Relaxed point defects in Sc11Nb3O24 (P1)

Each is one defect in a periodic cell, named by the atoms that it adds and removes. Nearby atoms may have rearranged, and its site needn't be the most stable one. Unless it was free, the lattice is the bulk crystal's, which may come from another functional.

Sr in place of one Sc atom (Nb9O72Sc32Sr, atomic moments summing to 0.9 μB), loosely relaxed in r2SCAN:
114
Lattice="-5.4418 1.8751 7.3141 -7.893 5.6391 -7.2806 -10.2629 -7.5131 -0.0035" pbc="T T T"
Sc -10.844 3.091 -6.753
O -16.714 -0.489 -6.519
Sc -12.841 0.599 -5.93
O -9.065 3.794 -5.87
Sc -15.192 -1.706 -5.726
O -11.091 1.646 -5.258
Nb -7.416 3.006 -5.184
O -11.563 4.237 -5.14
Sc -17.721 0.081 -4.727
O -13.665 -0.695 -4.558
O -13.618 2.145 -4.557
O -16.12 1.357 -4.458
Sc -9.775 5.303 -4.448
O -8.309 1.502 -4.27
O -16.179 -1.177 -3.966
Sc -11.802 2.774 -3.666
O -7.703 4.045 -3.556
O -18.841 -0.954 -3.218
O -10.999 -0.949 -3.232
Sc -14.776 0.312 -3.189
Sc -6.886 0.367 -3.173
O -12.835 -3.221 -2.764
O -10.389 4.299 -2.729
O -18.226 1.621 -2.59
O -10.389 1.629 -2.534
Sc -16.833 -2.155 -2.333
Sc -8.998 -2.143 -2.345
O -15.269 -3.671 -2.227
O -13.002 0.973 -2.24
O -5.146 1.074 -2.227
Sc -11.243 -4.553 -2.112
O -12.733 3.707 -2.101
Sc -8.816 2.972 -2.045
Sc -16.75 2.947 -1.931
O -12.361 6.381 -1.657
O -14.913 -1.192 -1.588
O -7.073 -1.163 -1.572
Nb -19.146 0.177 -1.581
Nb -11.315 0.188 -1.606
Nb -3.44 0.195 -1.608
O -15.528 1.376 -1.544
O -7.649 1.415 -1.442
Nb -13.782 -2.704 -1.084
Nb -5.975 -2.685 -1.071
Nb -11.394 4.805 -1.039
O -9.772 -3.536 -0.949
O -17.481 -0.7 -0.938
O -9.662 -0.719 -0.947
O -7.327 3.994 -0.917
Sc -13.735 2.401 -0.77
Sc -5.825 2.47 -0.81
O -15.245 3.852 -0.773
O -20.086 -1.383 -0.691
O -12.273 -1.418 -0.7
O -4.422 -1.353 -0.664
O -12.313 -3.966 -0.363
O -17.828 3.623 -0.256
O -9.898 3.588 -0.326
Sc -15.728 -0.017 0.047
Sc -7.944 -0.069 0.079
O -19.445 1.184 0.101
O -11.661 1.172 0.098
O -3.859 1.292 0.054
O -7.062 -3.698 0.274
O -14.895 -3.638 0.288
O -12.46 3.796 0.37
Sc -18.664 -2.488 0.495
Sc -10.821 -2.522 0.5
O -14.301 1.391 0.869
O -6.493 1.446 0.874
O -11.882 6.247 1.029
O -14.264 -1.223 1.089
O -6.436 -1.24 1.086
Sc -12.77 -5.079 1.309
O -9.026 -1.77 1.315
Sc -10.474 2.477 1.33
O -11.31 -6.571 1.406
O -16.885 -1.768 1.392
Sc -4.826 0.09 1.447
O -16.828 0.978 1.433
O -8.997 0.984 1.45
Sc -12.769 0.173 1.654
O -11.056 -3.994 1.996
O -8.706 3.576 1.983
Nb -7.428 -2.682 2.096
Nb -15.253 -2.6 2.104
O -19.407 -1.373 2.128
O -11.537 -1.406 2.149
Sc -15.291 1.989 2.602
Sc -7.547 2.093 2.613
O -13.609 -3.612 2.698
O -3.318 1.143 2.694
O -11.201 3.941 2.742
Sc -9.785 -0.364 2.844
Sc -17.654 -0.309 2.831
O -11.249 1.179 2.771
O -16.193 -4.079 2.967
O -5.834 0.921 3.046
O -13.758 0.769 3.388
Sc -11.817 -2.899 3.625
Sc -9.444 4.672 3.603
O -7.997 -1.731 3.683
O -15.56 -1.577 3.735
Sc -14.642 -5.204 3.988
O -8.631 0.978 4.067
O -10.457 -1.334 4.613
O -8.004 3.517 4.689
Sr -6.568 -0.284 4.873
O -12.906 -4.548 5.024
O -12.879 -1.778 5.064
O -15.473 -4.224 5.682
Sc -13.744 -3.17 6.449
O -7.283 1.349 6.499
Sc -15.658 -5.621 7.269

Sr in place of one Sc atom (Nb9O72Sc32Sr, charge +2, atomic moments summing to 0.9 μB), loosely relaxed in r2SCAN:
114
Lattice="-5.4418 1.8751 7.3141 -7.893 5.6391 -7.2806 -10.2629 -7.5131 -0.0035" pbc="T T T"
Sc -7.915 5.612 -7.242
Sc -10.769 3.072 -6.803
O -16.799 -0.502 -6.459
Sc -12.87 0.64 -5.934
O -8.988 3.834 -5.944
Sc -15.235 -1.681 -5.693
O -11.085 1.652 -5.276
Nb -7.382 2.966 -5.179
O -11.491 4.255 -5.209
Sc -17.803 0.101 -4.686
O -13.622 2.236 -4.557
O -13.696 -0.645 -4.541
O -16.141 1.342 -4.464
Sc -9.667 5.164 -4.432
O -8.311 1.479 -4.328
O -16.236 -1.173 -3.926
Sc -11.795 2.799 -3.689
O -7.796 4.061 -3.565
O -10.993 -0.971 -3.23
O -18.96 -0.909 -3.221
Sc -6.891 0.341 -3.188
Sc -14.819 0.292 -3.146
O -12.861 -3.154 -2.717
O -10.419 4.312 -2.726
O -18.226 1.621 -2.598
O -10.404 1.63 -2.558
Sc -9.004 -2.142 -2.366
Sc -16.837 -2.201 -2.311
O -15.288 -3.693 -2.184
O -13.027 0.976 -2.247
O -5.142 1.007 -2.204
O -12.723 3.729 -2.094
Sc -11.265 -4.475 -2.034
Sc -8.848 2.967 -2.012
Sc -16.757 2.993 -1.947
Nb -3.371 0.233 -1.703
O -14.954 -1.193 -1.569
O -7.085 -1.165 -1.634
Nb -11.34 0.196 -1.622
O -12.377 6.426 -1.598
Nb -19.132 0.196 -1.544
O -15.564 1.395 -1.536
O -7.664 1.409 -1.496
Nb -13.821 -2.678 -1.036
Nb -6.013 -2.681 -1.046
O -9.687 -0.726 -0.967
Nb -11.409 4.829 -1.02
O -9.769 -3.495 -0.912
O -17.509 -0.743 -0.915
O -15.209 3.9 -0.878
O -7.339 3.962 -0.88
Sc -13.745 2.41 -0.793
Sc -5.865 2.413 -0.792
O -20.103 -1.366 -0.715
O -12.302 -1.388 -0.675
O -4.374 -1.327 -0.7
O -12.325 -3.918 -0.319
O -9.914 3.617 -0.322
O -17.81 3.656 -0.266
Sc -7.978 -0.085 0.01
O -3.768 1.251 0.036
Sc -15.751 0.008 0.052
O -19.457 1.163 0.141
O -11.659 1.173 0.081
O -7.026 -3.787 0.317
O -14.883 -3.715 0.335
O -12.453 3.771 0.392
Sc -10.818 -2.476 0.519
Sc -18.691 -2.444 0.471
O -14.32 1.365 0.843
O -6.454 -1.401 0.867
O -6.425 1.278 0.9
Sc -4.857 -0.173 1.045
O -11.85 6.218 1.035
O -14.288 -1.294 1.081
Sc -12.835 -5.002 1.277
O -9.019 -1.736 1.315
Sc -10.511 2.495 1.31
O -16.914 -1.808 1.449
O -16.865 0.981 1.433
O -9.013 1.019 1.359
O -11.463 -6.554 1.46
Sc -12.776 0.159 1.62
O -11.091 -3.972 2
O -8.724 3.608 1.97
Nb -7.468 -2.738 2.096
Nb -15.297 -2.64 2.108
O -19.421 -1.341 2.138
O -11.537 -1.391 2.169
Sc -7.553 2.149 2.424
Sc -15.308 1.979 2.59
O -11.241 1.18 2.747
O -13.623 -3.651 2.761
Sc -17.7 -0.266 2.844
Sc -9.775 -0.343 2.831
O -11.191 3.956 2.786
O -3.472 1.067 2.896
O -16.15 -4.243 2.96
O -4.849 0.752 2.993
O -13.766 0.744 3.35
Sc -11.818 -2.865 3.649
Sc -19.695 -2.779 3.602
O -7.991 -1.704 3.644
O -15.545 -1.663 3.764
O -8.478 1.042 3.941
Sc -14.609 -5.013 4.21
O -10.45 -1.287 4.616
Sr -6.49 -0.247 4.736
O -7.997 3.608 4.694
O -12.904 -4.463 5.123
O -12.879 -1.771 5.12
O -15.535 -4.171 5.78
O -7.258 1.312 6.419
Sc -13.77 -3.14 6.549

Li in place of one Sc atom (LiNb9O72Sc32, charge -2), loosely relaxed in r2SCAN:
114
Lattice="-5.4418 1.8751 7.3141 -7.893 5.6391 -7.2806 -10.2629 -7.5131 -0.0035" pbc="T T T"
Sc -10.784 3.184 -6.89
O -16.726 -0.459 -6.475
Sc -12.826 0.615 -5.975
O -9.039 3.841 -5.873
Sc -15.188 -1.684 -5.689
O -11.061 1.672 -5.337
Nb -7.393 3.017 -5.181
O -11.565 4.282 -5.216
Sc -17.725 0.125 -4.715
O -13.65 -0.683 -4.558
O -13.602 2.092 -4.582
Sc -9.823 5.339 -4.485
O -16.158 1.479 -4.354
O -8.303 1.501 -4.287
O -16.177 -1.108 -3.933
Sc -11.79 2.814 -3.769
O -7.67 4.018 -3.529
O -18.853 -0.958 -3.233
O -10.983 -0.955 -3.238
Sc -14.766 0.359 -3.205
Sc -6.861 0.371 -3.203
O -12.829 -3.224 -2.751
O -10.378 4.275 -2.791
O -18.262 1.622 -2.566
O -10.411 1.63 -2.588
Sc -8.996 -2.131 -2.355
Sc -16.831 -2.153 -2.319
O -5.13 1.104 -2.255
O -15.259 -3.661 -2.217
O -13.017 0.971 -2.205
O -12.767 3.739 -2.21
Sc -11.248 -4.555 -2.079
Sc -8.808 2.958 -2.064
Sc -16.687 3.02 -2.04
O -14.916 -1.175 -1.595
O -7.071 -1.187 -1.611
Nb -3.416 0.139 -1.608
Nb -19.184 0.168 -1.591
Nb -11.316 0.206 -1.615
O -15.537 1.421 -1.553
O -7.659 1.398 -1.527
O -12.418 6.337 -1.506
Nb -13.803 -2.695 -1.073
Nb -11.426 4.755 -1.131
O -9.754 -3.535 -0.947
O -17.495 -0.706 -0.931
O -9.658 -0.726 -0.941
O -15.202 3.967 -0.917
O -7.334 3.983 -0.908
O -4.444 -1.402 -0.767
Sc -5.838 2.408 -0.785
Sc -13.786 2.504 -0.822
O -20.116 -1.421 -0.701
O -12.276 -1.405 -0.709
O -12.316 -3.944 -0.349
O -17.783 3.603 -0.326
O -9.91 3.559 -0.347
Sc -15.73 0.013 0.023
Sc -7.881 -0.018 0.024
O -19.46 1.17 0.106
O -11.598 1.171 0.091
O -3.873 1.234 0.086
Sc -13.355 7.469 0.05
O -14.881 -3.671 0.303
O -7.017 -3.708 0.276
O -12.48 3.845 0.325
Sc -18.683 -2.525 0.515
Sc -10.81 -2.508 0.489
O -14.292 1.432 0.828
O -6.481 1.412 0.854
O -6.417 -1.241 1.039
O -14.301 -1.221 1.052
O -11.899 6.336 1.193
Sc -12.844 -5.049 1.309
Sc -10.398 2.453 1.332
O -11.365 -6.529 1.403
O -16.904 -1.802 1.423
O -9.029 -1.819 1.364
O -8.973 0.939 1.426
O -16.822 0.972 1.435
Sc -12.78 0.182 1.602
Sc -4.957 0.208 1.655
O -11.055 -3.978 1.985
O -8.658 3.524 2.012
Nb -15.249 -2.63 2.128
O -19.421 -1.387 2.146
O -11.552 -1.388 2.109
Nb -7.386 -2.58 2.152
Sc -15.291 2.009 2.589
Sc -7.441 1.962 2.642
O -13.568 -3.526 2.667
O -11.259 1.172 2.732
O -11.183 3.926 2.701
Sc -17.656 -0.325 2.833
Sc -9.79 -0.344 2.829
O -3.376 1.196 2.751
O -16.139 -4.147 2.974
O -13.765 0.754 3.351
O -5.913 0.757 3.394
Sc -11.806 -2.876 3.594
Sc -9.427 4.61 3.636
O -15.567 -1.599 3.748
O -7.796 -1.561 3.698
O -8.749 1.023 4.033
Sc -14.807 -5.391 4.153
O -10.445 -1.373 4.544
O -7.968 3.502 4.734
Li -6.485 -0.438 4.864
O -12.967 -4.61 5.056
O -12.872 -1.804 5.061
O -15.522 -4.242 5.768
Nb -11.41 -0.847 6.223
Sc -13.747 -3.196 6.47
O -7.307 1.232 6.491

Li in place of one Sc atom (LiNb9O72Sc32), loosely relaxed in r2SCAN:
114
Lattice="-5.4418 1.8751 7.3141 -7.893 5.6391 -7.2806 -10.2629 -7.5131 -0.0035" pbc="T T T"
Sc -18.124 -1.848 -7.249
Sc -10.876 3.107 -6.817
O -16.677 -0.362 -6.43
Sc -12.789 0.554 -5.979
O -9.071 3.798 -5.924
Sc -15.179 -1.666 -5.651
O -11.095 1.668 -5.31
Nb -7.413 3.016 -5.247
O -11.593 4.259 -5.188
O -13.623 2.04 -4.665
Sc -17.682 0.154 -4.65
O -13.625 -0.709 -4.523
Sc -9.8 5.281 -4.483
Sc -9.971 0.235 -4.433
O -8.315 1.509 -4.329
O -16.136 1.582 -4.038
O -16.144 -1.065 -3.894
Sc -11.892 2.757 -3.699
O -7.731 4.02 -3.568
Sc -6.85 0.384 -3.256
O -18.839 -0.971 -3.212
O -10.967 -1.052 -3.118
Sc -14.69 0.34 -3.144
O -12.829 -3.262 -2.775
O -10.414 4.19 -2.808
O -10.385 1.526 -2.65
O -18.264 1.593 -2.518
Sc -16.883 -2.178 -2.368
Sc -9.023 -2.09 -2.382
O -12.913 0.995 -2.356
O -15.28 -3.68 -2.267
O -12.886 3.907 -2.291
O -5.116 1.059 -2.244
Sc -11.236 -4.579 -2.108
Sc -8.827 2.921 -2.117
Sc -16.654 2.992 -2.098
O -7.068 -1.192 -1.648
Nb -19.209 0.161 -1.586
Nb -3.435 0.184 -1.6
O -7.639 1.393 -1.566
O -14.924 -1.212 -1.541
Nb -11.397 0.194 -1.534
O -12.52 6.336 -1.533
O -15.538 1.359 -1.288
Nb -11.422 4.733 -1.164
Nb -13.81 -2.758 -1.137
O -9.754 -3.502 -0.984
O -15.325 4.088 -1.012
O -17.58 -0.816 -0.898
O -9.654 -0.723 -0.903
O -7.348 3.958 -0.943
O -4.449 -1.397 -0.753
Sc -5.89 2.449 -0.823
Li -13.71 2.9 -0.802
O -20.212 -1.428 -0.724
O -12.342 -1.39 -0.651
O -12.303 -3.952 -0.36
O -9.912 3.524 -0.389
O -17.814 3.561 -0.332
O -14.595 1.406 -0.126
Sc -7.868 0.002 -0.02
Sc -15.865 -0.214 0.134
O -19.423 1.123 0.132
O -3.763 1.195 0.095
O -11.598 1.139 0.159
O -7.049 -3.655 0.253
O -14.879 -3.64 0.283
O -12.427 3.902 0.304
Sc -18.692 -2.51 0.459
Sc -10.809 -2.526 0.471
O -6.432 1.443 0.826
O -6.447 -1.195 1.094
O -14.327 -1.116 1.239
Sc -12.772 -5.077 1.32
Sc -10.394 2.453 1.321
O -11.929 6.41 1.254
O -11.321 -6.55 1.442
O -9.055 -1.906 1.418
O -16.879 -1.82 1.396
O -8.938 0.936 1.43
Sc -12.698 0.107 1.611
Sc -4.908 0.196 1.615
O -16.722 0.968 1.551
O -11.029 -3.984 1.997
O -8.662 3.529 1.975
Nb -15.22 -2.645 2.141
Nb -7.371 -2.605 2.105
O -19.404 -1.39 2.112
O -11.541 -1.403 2.123
Sc -7.432 2.002 2.585
O -13.566 -3.583 2.676
O -11.206 3.892 2.706
Sc -9.73 -0.346 2.833
O -11.202 1.139 2.767
O -3.344 1.173 2.758
Sc -17.626 -0.348 2.856
O -16.145 -4.127 3.028
O -13.799 0.824 3.233
O -5.881 0.796 3.355
Sc -11.792 -2.897 3.607
Sc -9.437 4.62 3.576
O -15.566 -1.62 3.749
O -7.703 -1.508 3.667
Sc -14.727 -5.311 4.115
O -8.566 0.936 4.084
O -10.385 -1.404 4.53
O -7.997 3.503 4.707
O -12.85 -1.795 5.025
Sc -6.559 -0.241 4.975
O -12.96 -4.585 5.067
O -15.478 -4.217 5.777
Nb -11.393 -0.854 6.181
O -7.208 1.242 6.384
Sc -13.755 -3.134 6.471

Li in place of one Sc atom (LiNb9O72Sc32, charge +2), loosely relaxed in r2SCAN:
114
Lattice="-5.4418 1.8751 7.3141 -7.893 5.6391 -7.2806 -10.2629 -7.5131 -0.0035" pbc="T T T"
Sc -10.845 3.155 -6.852
O -16.66 -0.418 -6.481
Sc -12.756 0.577 -5.988
O -9.064 3.78 -5.921
Sc -15.145 -1.713 -5.733
O -11.084 1.713 -5.316
Nb -7.417 3.033 -5.219
O -11.561 4.312 -5.23
Sc -17.683 0.095 -4.719
O -13.582 -0.719 -4.568
O -13.617 1.979 -4.531
Sc -9.77 5.307 -4.485
Sc -10.031 0.301 -4.335
O -16.167 1.515 -4.223
O -8.403 1.608 -4.144
O -16.132 -1.121 -3.951
Sc -11.887 2.914 -3.784
O -7.743 4.07 -3.575
Sc -14.765 0.289 -3.323
O -18.84 -0.942 -3.233
Sc -6.876 0.405 -3.214
O -11.141 -0.963 -3.097
O -12.826 -3.27 -2.803
O -10.402 4.222 -2.813
O -10.663 1.56 -2.586
O -18.194 1.591 -2.488
Sc -16.858 -2.205 -2.379
Sc -8.948 -2.147 -2.368
O -15.274 -3.717 -2.259
O -12.881 3.93 -2.288
O -5.14 1.029 -2.211
Sc -8.836 2.896 -2.156
Sc -11.228 -4.577 -2.142
Sc -16.678 3.037 -2.075
O -13.31 0.992 -1.907
O -14.942 -1.253 -1.554
O -7.096 -1.201 -1.596
Nb -19.191 0.163 -1.602
Nb -3.444 0.199 -1.603
O -7.669 1.378 -1.51
O -12.512 6.344 -1.536
Nb -11.294 0.109 -1.396
O -15.578 1.27 -1.402
Nb -13.805 -2.783 -1.158
Nb -11.409 4.733 -1.156
O -9.744 -3.488 -0.978
O -7.358 3.939 -0.971
O -15.296 4.05 -0.998
O -17.581 -0.856 -0.915
O -9.649 -0.674 -0.895
O -4.452 -1.395 -0.771
O -14.239 1.272 -0.802
Sc -5.899 2.448 -0.807
Li -13.696 3.109 -0.783
O -20.216 -1.406 -0.694
O -12.327 -1.431 -0.633
O -12.296 -3.978 -0.378
O -9.922 3.509 -0.397
O -17.782 3.578 -0.332
Sc -23.57 0.01 0.036
Sc -15.91 -0.312 0.116
Sc -7.814 0.016 0.06
O -19.365 1.124 0.118
O -3.769 1.206 0.088
O -11.694 1.11 0.227
O -6.996 -3.679 0.27
O -14.87 -3.63 0.296
O -12.412 3.898 0.33
Sc -18.692 -2.535 0.44
Sc -10.819 -2.601 0.524
O -6.438 1.454 0.858
O -6.391 -1.211 1.133
O -14.334 -1.067 1.219
Sc -12.78 -5.081 1.31
Sc -10.43 2.461 1.333
O -11.929 6.384 1.26
O -11.324 -6.555 1.408
O -9.016 -1.872 1.371
O -16.864 -1.816 1.368
O -8.96 0.947 1.441
O -16.585 1.005 1.502
Sc -4.903 0.242 1.631
Sc -12.683 0.077 1.74
O -11.035 -4.011 2.014
O -8.693 3.526 1.965
Nb -15.189 -2.634 2.145
Nb -7.371 -2.627 2.085
O -19.377 -1.399 2.097
O -11.51 -1.437 2.153
Sc -7.448 2.036 2.621
O -13.551 -3.548 2.674
O -11.248 3.862 2.743
Sc -17.59 -0.358 2.839
Sc -9.715 -0.343 2.844
O -11.211 1.125 2.824
O -3.334 1.197 2.763
O -16.141 -4.075 3.05
O -13.848 0.877 3.285
O -5.877 0.829 3.37
Sc -11.77 -2.932 3.644
Sc -9.436 4.634 3.553
O -7.716 -1.56 3.678
O -15.578 -1.547 3.729
Sc -14.716 -5.305 4.13
O -8.536 0.911 4.097
O -10.389 -1.403 4.543
O -8.002 3.484 4.674
O -12.922 -4.548 5.048
O -12.854 -1.774 5.018
Sc -6.583 -0.226 4.951
O -15.471 -4.207 5.766
Nb -11.371 -0.835 6.193
O -7.233 1.201 6.402
Sc -13.747 -3.136 6.468

Li in place of one Sc atom (LiNb9O72Sc32, charge -1, atomic moments summing to 0.8 μB), loosely relaxed in r2SCAN:
114
Lattice="-5.4418 1.8751 7.3141 -7.893 5.6391 -7.2806 -10.2629 -7.5131 -0.0035" pbc="T T T"
Sc -7.912 5.619 -7.277
Sc -10.834 3.221 -6.852
O -16.774 -0.491 -6.471
Li -12.87 0.357 -6.145
O -9.061 3.837 -5.864
Sc -15.199 -1.649 -5.692
O -10.925 1.703 -5.327
Nb -7.405 2.99 -5.176
O -11.58 4.232 -5.161
Sc -17.751 0.1 -4.711
O -13.684 -0.669 -4.605
O -16.18 1.449 -4.399
O -8.304 1.442 -4.384
O -13.655 2.214 -4.436
Sc -9.823 5.323 -4.446
O -16.194 -1.117 -3.944
Sc -11.874 2.797 -3.658
O -7.709 4.005 -3.544
Sc -14.712 0.381 -3.261
O -18.847 -0.979 -3.225
O -10.994 -0.968 -3.228
Sc -6.901 0.311 -3.194
O -12.831 -3.197 -2.761
O -10.459 4.288 -2.726
O -18.252 1.629 -2.569
O -10.405 1.63 -2.613
Sc -8.922 -2.193 -2.316
Sc -16.858 -2.126 -2.341
O -15.276 -3.668 -2.236
O -12.979 1.026 -2.196
O -5.137 1.029 -2.243
O -12.888 3.855 -2.201
Sc -11.229 -4.518 -2.056
Sc -16.752 3.004 -1.965
Sc -8.862 2.978 -2.037
O -14.91 -1.168 -1.614
O -7.05 -1.194 -1.61
Nb -19.171 0.205 -1.572
Nb -11.289 0.173 -1.607
Nb -3.446 0.217 -1.62
O -15.525 1.44 -1.562
O -7.678 1.416 -1.555
O -12.538 6.338 -1.604
Nb -13.815 -2.69 -1.078
Nb -5.937 -2.724 -0.981
O -9.626 -0.731 -0.958
Nb -11.429 4.828 -1.037
O -9.744 -3.539 -0.914
O -17.517 -0.705 -0.91
O -15.22 4.009 -0.912
O -7.357 3.995 -0.92
Sc -13.779 2.466 -0.824
Sc -5.908 2.458 -0.837
O -20.139 -1.415 -0.735
O -12.264 -1.388 -0.698
O -4.415 -1.346 -0.71
O -12.316 -3.916 -0.342
O -9.924 3.583 -0.315
O -17.788 3.636 -0.188
Sc -15.718 0.029 0.007
Sc -7.88 -0.044 0.033
O -19.618 1.182 0.028
O -11.543 1.151 0.101
O -3.743 1.194 0.08
O -14.895 -3.686 0.282
O -7.132 -3.659 0.305
O -12.49 3.801 0.316
Sc -18.68 -2.493 0.51
Sc -10.784 -2.501 0.52
O -14.247 1.39 0.809
O -6.431 1.39 0.8
O -6.401 -1.285 0.994
O -14.285 -1.247 1.033
O -11.891 6.235 1.021
Sc -12.817 -5.035 1.32
O -11.381 -6.558 1.405
O -16.916 -1.799 1.449
O -9.023 -1.74 1.404
O -16.753 0.984 1.44
O -8.943 0.966 1.443
Sc -10.396 2.454 1.354
Sc -12.734 0.155 1.59
Sc -4.911 0.157 1.562
O -11.06 -3.982 1.998
O -8.65 3.547 2.01
Nb -7.37 -2.678 2.117
Nb -15.262 -2.607 2.116
O -19.443 -1.369 2.115
O -11.539 -1.4 2.157
Sc -15.276 1.889 2.583
Sc -7.425 1.992 2.554
O -13.588 -3.558 2.678
O -3.384 1.167 2.721
O -11.178 3.963 2.717
Sc -17.712 -0.22 2.81
O -11.225 1.172 2.76
O -16.14 -4.164 2.936
Sc -9.745 -0.358 2.87
O -5.901 0.727 3.317
O -13.746 0.702 3.351
Sc -11.823 -2.877 3.616
Sc -9.398 4.689 3.597
O -7.814 -1.591 3.745
O -15.497 -1.634 3.77
Sc -14.737 -5.29 4.07
O -8.544 0.951 4.076
O -10.429 -1.34 4.62
O -7.98 3.54 4.745
Sc -6.597 -0.273 4.921
O -12.958 -4.617 4.984
O -12.829 -1.83 5.124
O -15.501 -4.227 5.739
O -7.24 1.142 6.372
Sc -13.704 -3.24 6.486

Li in place of one Sc atom (LiNb9O72Sc32, charge +1, atomic moments summing to 0.9 μB), loosely relaxed in r2SCAN:
114
Lattice="-5.4418 1.8751 7.3141 -7.893 5.6391 -7.2806 -10.2629 -7.5131 -0.0035" pbc="T T T"
Sc -18.12 -1.853 -7.258
Sc -10.853 3.129 -6.854
O -16.654 -0.371 -6.447
Sc -12.748 0.563 -6.002
O -9.062 3.793 -5.937
Sc -15.154 -1.684 -5.685
O -11.07 1.68 -5.327
Nb -7.409 3.021 -5.251
O -11.57 4.269 -5.214
Sc -17.657 0.146 -4.671
O -13.609 2.004 -4.635
O -13.576 -0.71 -4.549
Sc -9.769 5.286 -4.485
Sc -9.983 0.271 -4.36
O -8.333 1.543 -4.275
O -16.124 1.587 -4.036
O -16.112 -1.077 -3.92
Sc -11.878 2.822 -3.744
O -7.744 4.041 -3.584
O -18.806 -0.955 -3.219
Sc -14.658 0.321 -3.226
Sc -6.85 0.398 -3.238
O -11.011 -1.022 -3.093
O -12.83 -3.256 -2.777
O -10.402 4.214 -2.812
O -10.474 1.554 -2.626
O -18.246 1.607 -2.497
Sc -16.886 -2.18 -2.392
Sc -9.034 -2.08 -2.356
O -15.279 -3.673 -2.268
O -12.877 3.936 -2.323
O -13.036 0.988 -2.19
O -5.12 1.063 -2.232
Sc -16.689 3.049 -2.154
Sc -11.242 -4.575 -2.106
Sc -8.834 2.915 -2.133
O -7.085 -1.189 -1.625
Nb -19.207 0.164 -1.591
Nb -3.436 0.197 -1.6
O -7.653 1.392 -1.553
O -14.934 -1.192 -1.536
Nb -11.422 0.2 -1.482
O -12.522 6.345 -1.54
O -15.71 1.322 -1.226
Nb -11.419 4.74 -1.17
Nb -13.814 -2.754 -1.137
O -9.76 -3.496 -0.978
O -15.309 4.048 -1.039
O -7.359 3.952 -0.962
O -17.601 -0.865 -0.889
O -9.679 -0.689 -0.888
Li -13.681 2.983 -0.863
O -4.45 -1.388 -0.768
Sc -5.899 2.461 -0.821
O -20.223 -1.413 -0.717
O -12.346 -1.406 -0.639
O -12.312 -3.956 -0.357
O -14.65 1.414 -0.357
O -9.924 3.521 -0.393
O -17.8 3.578 -0.346
Sc -7.863 0.011 -0.006
O -19.373 1.115 0.128
O -3.748 1.204 0.096
Sc -15.929 -0.349 0.168
O -11.667 1.13 0.216
O -7.034 -3.667 0.26
O -14.893 -3.618 0.288
O -12.44 3.9 0.291
Sc -18.7 -2.52 0.45
Sc -10.818 -2.54 0.485
O -6.43 1.44 0.826
O -6.417 -1.209 1.098
O -14.328 -1.104 1.24
O -11.916 6.399 1.245
Sc -12.753 -5.087 1.325
Sc -10.406 2.451 1.327
O -11.302 -6.55 1.438
O -9.036 -1.914 1.396
O -16.877 -1.837 1.407
O -8.943 0.942 1.432
O -16.624 0.973 1.536
Sc -4.895 0.212 1.611
Sc -12.68 0.086 1.705
O -11.018 -3.99 2.007
O -8.672 3.526 1.971
Nb -7.362 -2.611 2.086
O -19.387 -1.39 2.109
O -11.516 -1.421 2.144
Nb -15.194 -2.655 2.166
Sc -7.433 2.012 2.585
O -13.551 -3.577 2.68
O -11.215 3.885 2.708
Sc -9.706 -0.341 2.834
O -11.192 1.132 2.806
O -3.326 1.174 2.765
Sc -17.591 -0.358 2.869
O -16.138 -4.119 3.035
O -13.814 0.848 3.269
O -5.871 0.805 3.348
Sc -11.782 -2.907 3.626
O -7.717 -1.493 3.643
Sc -9.434 4.63 3.568
O -15.578 -1.593 3.749
Sc -14.72 -5.319 4.122
O -8.544 0.939 4.087
O -10.393 -1.384 4.528
O -7.996 3.505 4.698
O -12.852 -1.781 5.025
Sc -6.569 -0.224 4.954
O -12.947 -4.575 5.065
O -15.477 -4.212 5.774
Nb -11.397 -0.84 6.189
O -7.218 1.22 6.393
Sc -13.762 -3.123 6.462
